Relaxed structures: Pm-3m Ti3AlN(100) on P-3m1 BaMg2Bi2(0001)

6 cells of Ti3AlN(100) on 5 of BaMg2Bi2(0001), with [001] along [1-100]; the film is strained by +2.4% and −1.4% in the plane and −0.2% along its normal. The learned potential PET-MAD placed the film on the substrate, for up to three pairs of terminations. DFT then relaxed up to 6 Å on each side of the interface, with the rest of the substrate held and the rest of the film rigid, and the same atoms of each slab alone.

The interface (18 Al, 15 Ba, 30 Bi, 30 Mg, 18 N and 54 Ti atoms), relaxed in r2SCAN+rVV10:
165
Lattice="0 8.4186 0 -12.1512 -4.2093 0 0 0 48" pbc="T T F"
Mg -9.724 -2.804 6.726
Mg -7.294 1.406 6.726
Mg -2.433 1.406 6.726
Mg -4.864 5.615 6.726
Mg -0.003 5.615 6.726
Bi -7.291 -1.402 7.278
Bi -9.722 2.807 7.278
Bi -4.861 2.807 7.278
Bi -0.001 2.807 7.278
Bi -2.431 7.017 7.278
Ba -12.149 -4.205 9.579
Ba -9.718 0.004 9.579
Ba -4.858 0.004 9.579
Ba -7.288 4.213 9.579
Ba -2.428 4.213 9.579
Bi -9.721 -2.806 11.782
Bi -7.291 1.403 11.782
Bi -2.43 1.403 11.782
Bi -4.861 5.612 11.782
Bi 0 5.612 11.782
Mg -7.291 -1.403 12.714
Mg -9.721 2.806 12.714
Mg -4.861 2.806 12.714
Mg 0 2.806 12.714
Mg -2.43 7.016 12.714
Mg -9.721 -2.806 14.728
Mg -7.291 1.403 14.728
Mg -2.43 1.403 14.728
Mg -4.861 5.612 14.728
Mg 0 5.612 14.728
Bi -7.291 -1.403 15.66
Bi -9.721 2.806 15.66
Bi -4.861 2.806 15.66
Bi 0 2.806 15.66
Bi -2.43 7.016 15.66
Ba -9.721 0 17.845
Ba -4.861 0 17.845
Ba 0 0 17.845
Ba -7.291 4.209 17.845
Ba -2.43 4.209 17.845
Bi -9.721 -2.806 20.03
Bi -7.291 1.403 20.03
Bi -2.43 1.403 20.03
Bi -4.861 5.612 20.03
Bi 0 5.612 20.03
Mg -7.291 -1.403 20.962
Mg -9.721 2.806 20.962
Mg -4.861 2.806 20.962
Mg 0 2.806 20.962
Mg -2.43 7.016 20.962
Mg -9.721 -2.806 22.977
Mg -7.291 1.403 22.977
Mg -2.43 1.403 22.977
Mg -4.861 5.612 22.977
Mg 0 5.612 22.977
Bi -7.291 -1.403 23.908
Bi -9.721 2.806 23.908
Bi -4.861 2.806 23.908
Bi 0 2.806 23.908
Bi -2.43 7.016 23.908
Ba -9.795 0.013 25.916
Ba -7.217 4.225 25.92
Ba -2.429 4.183 25.878
Ba -4.765 -0.041 26.409
Ba -0.083 8.371 26.428
Bi -10.413 -2.24 28.689
Bi -2.405 1.861 28.694
Bi -6.539 1.975 28.69
Bi -10.592 2.047 28.84
Mg -2.432 6.446 28.82
Bi -6.337 -2.157 28.874
Mg -4.412 4.109 28.934
Mg -0.419 4.13 28.903
Mg -8.482 -0.1 29.086
Mg -8.429 4.125 29.103
Ti -2.412 0.155 31.038
Ti -0.117 1.945 31.042
Ti -2.405 3.802 31.043
N -0.388 4.075 31.035
N -8.486 -0.069 31.137
N -4.41 -0.11 31.142
Ti -4.691 1.945 31.075
Ti -10.543 3.867 31.124
N -8.482 4.146 31.148
N -4.431 4.07 31.058
Ti -6.413 -0.332 31.204
N -0.398 -0.105 31.151
Ti -4.19 6.228 31.244
Ti -0.637 6.234 31.209
Ti -8.761 -2.166 31.262
Ti -10.549 0.132 31.276
Ti -8.223 2.031 31.267
Ti -6.427 4.329 31.345
Al -10.562 -2.151 33.215
Al -6.428 -2.176 33.227
Ti -8.461 -0.071 33.243
Ti -4.347 -0.039 33.241
Ti -0.431 -0.042 33.237
Al -10.547 2.035 33.207
Al -6.415 2.043 33.217
Al -2.4 1.992 33.168
Ti -8.583 4.14 33.246
Ti -4.284 4.056 33.209
Ti -0.507 4.059 33.196
Al -2.403 6.223 33.238
Ti -8.682 -2.174 35.214
Ti -6.455 -0.232 35.233
Ti -10.524 0.07 35.209
Ti -8.309 2.034 35.208
Ti -6.452 4.274 35.187
Ti -4.237 6.232 35.232
Ti -0.576 6.233 35.241
N -8.49 -0.068 35.294
N -4.433 -0.08 35.289
N -0.389 -0.077 35.288
Ti -2.408 0.07 35.293
Ti -4.596 2.029 35.275
Ti -0.215 2.03 35.279
Ti -10.52 3.974 35.26
Ti -2.408 3.964 35.286
N -8.482 4.143 35.293
N -4.433 4.134 35.271
N -0.39 4.134 35.268
Al -10.512 -2.187 37.299
Al -6.462 -2.187 37.299
Ti -8.487 -0.083 37.32
Ti -4.437 -0.083 37.32
Ti -0.386 -0.083 37.32
Al -10.512 2.022 37.299
Al -6.462 2.022 37.299
Al -2.411 2.022 37.299
Ti -8.487 4.126 37.32
Ti -4.437 4.126 37.32
Ti -0.386 4.126 37.32
Al -2.411 6.231 37.299
Ti -8.488 -2.188 39.334
Ti -8.488 2.022 39.334
Ti -4.437 2.022 39.334
Ti -0.387 2.022 39.334
Ti -4.437 6.231 39.334
Ti -0.387 6.231 39.334
Ti -10.516 -0.084 39.364
N -8.488 -0.083 39.364
Ti -6.465 -0.084 39.364
N -4.438 -0.083 39.364
Ti -2.415 -0.084 39.364
N -0.388 -0.083 39.364
Ti -10.516 4.125 39.364
N -8.488 4.127 39.364
Ti -6.465 4.125 39.364
N -4.438 4.127 39.364
Ti -2.415 4.125 39.364
N -0.388 4.127 39.364
Al -10.513 -2.185 41.295
Al -6.463 -2.185 41.295
Al -10.513 2.024 41.295
Al -6.463 2.024 41.295
Al -2.412 2.024 41.295
Al -2.412 6.233 41.295
Ti -8.492 -0.081 41.362
Ti -4.441 -0.081 41.362
Ti -0.391 -0.081 41.362
Ti -8.492 4.128 41.362
Ti -4.441 4.128 41.362
Ti -0.391 4.128 41.362

The strained slab of Pm-3m Ti3AlN(100) alone (18 Al, 18 N and 54 Ti atoms), relaxed in r2SCAN+rVV10:
90
Lattice="0 8.4186 0 -12.1512 -4.2093 0 0 0 24" pbc="T T F"
N -8.476 -0.081 6.85
N -4.425 -0.081 6.85
N -0.375 -0.081 6.85
N -8.476 4.128 6.85
N -4.425 4.128 6.85
N -0.375 4.128 6.85
Ti -10.501 -0.08 7.146
Ti -6.451 -0.08 7.146
Ti -2.401 -0.081 7.146
Ti -10.501 4.129 7.146
Ti -6.451 4.129 7.146
Ti -2.401 4.129 7.146
Ti -8.476 -2.186 7.192
Ti -8.476 2.024 7.192
Ti -4.426 2.024 7.192
Ti -0.375 2.024 7.192
Ti -4.426 6.233 7.192
Ti -0.375 6.233 7.192
Al -10.501 -2.185 9.021
Al -6.451 -2.185 9.021
Ti -8.476 -0.081 9.038
Ti -4.425 -0.081 9.038
Ti -0.375 -0.081 9.038
Al -10.501 2.024 9.021
Al -6.451 2.024 9.021
Al -2.401 2.024 9.021
Ti -8.476 4.128 9.038
Ti -4.425 4.128 9.038
Ti -0.375 4.128 9.038
Al -2.401 6.233 9.021
Ti -8.475 -2.186 11.067
Ti -10.502 -0.081 11.076
N -8.477 -0.08 11.069
Ti -6.451 -0.081 11.076
N -4.427 -0.08 11.069
Ti -2.401 -0.081 11.076
N -0.376 -0.08 11.069
Ti -8.475 2.024 11.067
Ti -4.424 2.024 11.067
Ti -0.374 2.024 11.067
Ti -10.502 4.129 11.076
N -8.477 4.129 11.069
Ti -6.451 4.128 11.076
N -4.427 4.129 11.069
Ti -2.401 4.128 11.076
N -0.376 4.129 11.069
Ti -4.424 6.233 11.067
Ti -0.374 6.233 11.067
Al -10.501 -2.186 13.091
Al -6.45 -2.186 13.091
Ti -8.476 -0.082 13.112
Ti -4.425 -0.082 13.112
Ti -0.375 -0.082 13.112
Al -10.501 2.023 13.091
Al -6.45 2.023 13.091
Al -2.4 2.024 13.091
Ti -8.476 4.128 13.112
Ti -4.425 4.128 13.112
Ti -0.375 4.128 13.112
Al -2.4 6.233 13.091
Ti -8.476 -2.186 15.125
Ti -8.476 2.023 15.125
Ti -4.426 2.023 15.125
Ti -0.375 2.023 15.125
Ti -4.426 6.232 15.125
Ti -0.375 6.232 15.125
Ti -10.504 -0.083 15.156
N -8.477 -0.081 15.155
Ti -6.454 -0.083 15.156
N -4.426 -0.081 15.155
Ti -2.403 -0.083 15.156
N -0.376 -0.081 15.155
Ti -10.504 4.127 15.156
N -8.477 4.128 15.155
Ti -6.454 4.127 15.156
N -4.426 4.128 15.155
Ti -2.403 4.127 15.156
N -0.376 4.128 15.155
Al -10.501 -2.184 17.087
Al -6.451 -2.184 17.087
Al -10.501 2.025 17.087
Al -6.451 2.026 17.087
Al -2.401 2.025 17.087
Al -2.401 6.235 17.087
Ti -8.48 -0.08 17.154
Ti -4.429 -0.08 17.154
Ti -0.379 -0.08 17.154
Ti -8.48 4.13 17.154
Ti -4.429 4.13 17.154
Ti -0.379 4.13 17.154

The interface (18 Al, 15 Ba, 30 Bi, 30 Mg, 18 N and 54 Ti atoms), relaxed in r2SCAN+rVV10:
165
Lattice="0 8.4186 0 -12.1512 -4.2093 0 0 0 48" pbc="T T F"
Mg -9.724 -2.804 6.538
Mg -7.294 1.406 6.538
Mg -2.433 1.406 6.538
Mg -4.864 5.615 6.538
Mg -0.003 5.615 6.538
Bi -7.291 -1.402 7.091
Bi -9.722 2.807 7.091
Bi -4.861 2.807 7.091
Bi -0.001 2.807 7.091
Bi -2.431 7.017 7.091
Ba -12.149 -4.205 9.391
Ba -9.718 0.004 9.391
Ba -4.858 0.004 9.391
Ba -7.288 4.213 9.391
Ba -2.428 4.213 9.391
Bi -9.721 -2.806 11.594
Bi -7.291 1.403 11.594
Bi -2.43 1.403 11.594
Bi -4.861 5.612 11.594
Bi 0 5.612 11.594
Mg -7.291 -1.403 12.526
Mg -9.721 2.806 12.526
Mg -4.861 2.806 12.526
Mg 0 2.806 12.526
Mg -2.43 7.016 12.526
Mg -9.721 -2.806 14.54
Mg -7.291 1.403 14.54
Mg -2.43 1.403 14.54
Mg -4.861 5.612 14.54
Mg 0 5.612 14.54
Bi -7.291 -1.403 15.472
Bi -9.721 2.806 15.472
Bi -4.861 2.806 15.472
Bi 0 2.806 15.472
Bi -2.43 7.016 15.472
Ba -9.721 0 17.657
Ba -4.861 0 17.657
Ba 0 0 17.657
Ba -7.291 4.209 17.657
Ba -2.43 4.209 17.657
Bi -9.721 -2.806 19.842
Bi -7.291 1.403 19.842
Bi -2.43 1.403 19.842
Bi -4.861 5.612 19.842
Bi 0 5.612 19.842
Mg -7.291 -1.403 20.774
Mg -9.721 2.806 20.774
Mg -4.861 2.806 20.774
Mg 0 2.806 20.774
Mg -2.43 7.016 20.774
Mg -9.721 -2.806 22.789
Mg -7.291 1.403 22.789
Mg -2.43 1.403 22.789
Mg -4.861 5.612 22.789
Mg 0 5.612 22.789
Bi -7.291 -1.403 23.72
Bi -9.721 2.806 23.72
Bi -4.861 2.806 23.72
Bi 0 2.806 23.72
Bi -2.43 7.016 23.72
Ba -4.861 -0.023 25.84
Ba -9.738 -0.004 25.876
Ba -12.134 4.205 25.87
Ba -7.279 4.248 25.922
Ba -2.442 4.25 25.924
Bi -7.277 1.412 27.972
Bi -2.442 1.408 27.963
Bi -9.724 -2.782 28.182
Bi -12.148 1.422 28.184
Bi -4.859 5.549 28.406
Mg -4.856 2.648 28.802
Mg -9.692 2.812 28.791
Mg -0.034 2.804 28.79
Mg -7.257 -1.229 28.947
Mg -2.459 7.194 28.958
Ti -10.843 -3.15 31.147
Ti -6.885 1.109 31.109
Ti -2.784 1.112 31.104
Al -4.836 -1.044 31.248
Ti -10.989 1.058 31.153
Ti -6.798 5.18 31.175
Ti -2.873 5.166 31.178
Al -8.885 -1.067 31.304
Al -0.783 7.354 31.3
Al -8.892 3.125 31.383
Al -4.837 3.118 31.442
Al -0.779 3.126 31.391
N -6.857 1.017 33.145
N -2.811 1.018 33.143
N -10.91 -3.189 33.16
N -10.912 1.022 33.161
Ti -8.885 1.018 33.242
Ti -0.785 1.018 33.247
Ti -8.882 5.246 33.217
N -6.859 5.23 33.168
N -2.81 5.23 33.169
Ti -0.788 5.247 33.225
Ti -10.87 -1.08 33.292
Ti -6.839 -1.078 33.298
Ti -4.835 1.011 33.281
Ti -10.949 3.129 33.293
Ti -6.884 3.121 33.3
Ti -2.794 3.122 33.3
Ti -4.834 5.267 33.253
Ti -2.828 7.342 33.299
Ti -10.913 -3.185 35.224
Al -8.882 -1.081 35.247
Ti -10.905 1.022 35.224
Ti -6.866 1.033 35.226
Ti -2.805 1.036 35.226
Al -8.893 3.128 35.246
Al -4.837 3.127 35.245
Al -0.777 3.128 35.245
Ti -6.873 5.227 35.226
Ti -2.799 5.225 35.227
Al -0.788 7.338 35.248
Al -4.836 -1.079 35.253
N -10.913 -3.185 37.269
Ti -10.908 -1.081 37.271
Ti -6.858 -1.081 37.271
N -10.913 1.024 37.269
Ti -8.889 1.019 37.269
N -6.863 1.024 37.269
Ti -4.838 1.019 37.269
N -2.812 1.024 37.269
Ti -0.788 1.019 37.269
Ti -10.908 3.129 37.271
Ti -6.858 3.129 37.271
Ti -2.807 3.129 37.271
Ti -8.889 5.228 37.269
N -6.863 5.233 37.269
Ti -4.838 5.228 37.269
N -2.812 5.233 37.269
Ti -0.788 5.228 37.269
Ti -2.807 7.338 37.271
Ti -10.911 -3.185 39.31
Al -8.884 -1.081 39.319
Al -4.833 -1.081 39.319
Ti -10.911 1.024 39.31
Ti -6.86 1.024 39.31
Ti -2.81 1.024 39.31
Al -8.884 3.128 39.319
Al -4.833 3.128 39.319
Al -0.783 3.128 39.319
Ti -6.86 5.234 39.31
Ti -2.81 5.234 39.31
Al -0.783 7.338 39.319
Ti -10.911 -1.084 41.168
Ti -6.86 -1.083 41.168
Ti -8.886 1.023 41.168
Ti -4.836 1.023 41.168
Ti -0.785 1.023 41.168
Ti -10.911 3.126 41.168
Ti -6.86 3.126 41.168
Ti -2.81 3.126 41.168
Ti -8.886 5.233 41.168
Ti -4.836 5.233 41.168
Ti -0.785 5.233 41.168
Ti -2.81 7.335 41.168
N -10.909 -3.189 41.499
N -10.909 1.021 41.499
N -6.858 1.021 41.499
N -2.808 1.021 41.499
N -6.858 5.23 41.499
N -2.808 5.23 41.499

The strained slab of Pm-3m Ti3AlN(100) alone (18 Al, 18 N and 54 Ti atoms), relaxed in r2SCAN+rVV10:
90
Lattice="0 8.4186 0 -12.1512 -4.2093 0 0 0 24" pbc="T T F"
Ti -10.911 -3.175 6.847
Ti -10.911 1.034 6.847
Ti -6.861 1.034 6.847
Ti -2.811 1.034 6.847
Ti -6.861 5.243 6.847
Ti -2.811 5.243 6.847
Al -8.886 -1.07 6.889
Al -4.836 -1.07 6.889
Al -8.886 3.139 6.889
Al -4.836 3.139 6.889
Al -0.785 3.139 6.889
Al -0.785 7.348 6.889
N -10.912 -3.175 8.831
N -10.912 1.035 8.831
N -6.861 1.035 8.831
N -2.811 1.035 8.831
N -6.861 5.244 8.831
N -2.811 5.244 8.831
Ti -10.911 -1.07 8.928
Ti -6.861 -1.07 8.928
Ti -8.886 1.034 8.881
Ti -4.836 1.034 8.881
Ti -0.785 1.034 8.881
Ti -10.912 3.139 8.928
Ti -6.861 3.139 8.928
Ti -2.811 3.139 8.928
Ti -8.886 5.243 8.881
Ti -4.836 5.244 8.881
Ti -0.785 5.244 8.881
Ti -2.811 7.349 8.928
Ti -10.912 -3.175 10.881
Al -8.887 -1.07 10.895
Al -4.836 -1.07 10.895
Ti -10.912 1.034 10.881
Ti -6.861 1.034 10.881
Ti -2.811 1.034 10.881
Al -8.887 3.14 10.895
Al -4.836 3.14 10.895
Al -0.786 3.14 10.895
Ti -6.861 5.244 10.881
Ti -2.811 5.244 10.881
Al -0.786 7.349 10.895
N -10.914 -3.172 12.923
Ti -10.909 -1.068 12.925
Ti -6.858 -1.068 12.925
N -10.914 1.037 12.923
Ti -8.89 1.032 12.923
N -6.863 1.037 12.923
Ti -4.839 1.032 12.923
N -2.813 1.037 12.923
Ti -0.789 1.032 12.923
Ti -10.909 3.142 12.925
Ti -6.858 3.142 12.925
Ti -2.808 3.142 12.925
Ti -8.89 5.241 12.923
N -6.863 5.247 12.923
Ti -4.839 5.241 12.923
N -2.813 5.247 12.923
Ti -0.789 5.241 12.923
Ti -2.808 7.351 12.925
Ti -10.912 -3.172 14.964
Al -8.885 -1.068 14.973
Al -4.834 -1.068 14.973
Ti -10.912 1.037 14.964
Ti -6.861 1.037 14.964
Ti -2.811 1.037 14.964
Al -8.885 3.142 14.973
Al -4.834 3.142 14.973
Al -0.784 3.142 14.973
Ti -6.861 5.247 14.964
Ti -2.811 5.247 14.964
Al -0.784 7.351 14.973
Ti -10.912 -1.07 16.822
Ti -6.861 -1.07 16.822
Ti -8.887 1.037 16.822
Ti -4.837 1.037 16.822
Ti -0.786 1.037 16.822
Ti -10.912 3.139 16.822
Ti -6.861 3.139 16.822
Ti -2.811 3.139 16.822
Ti -8.887 5.246 16.822
Ti -4.837 5.246 16.822
Ti -0.786 5.246 16.822
Ti -2.811 7.348 16.822
N -10.91 -3.175 17.153
N -10.91 1.034 17.153
N -6.859 1.034 17.153
N -2.809 1.034 17.153
N -6.859 5.243 17.153
N -2.809 5.243 17.153
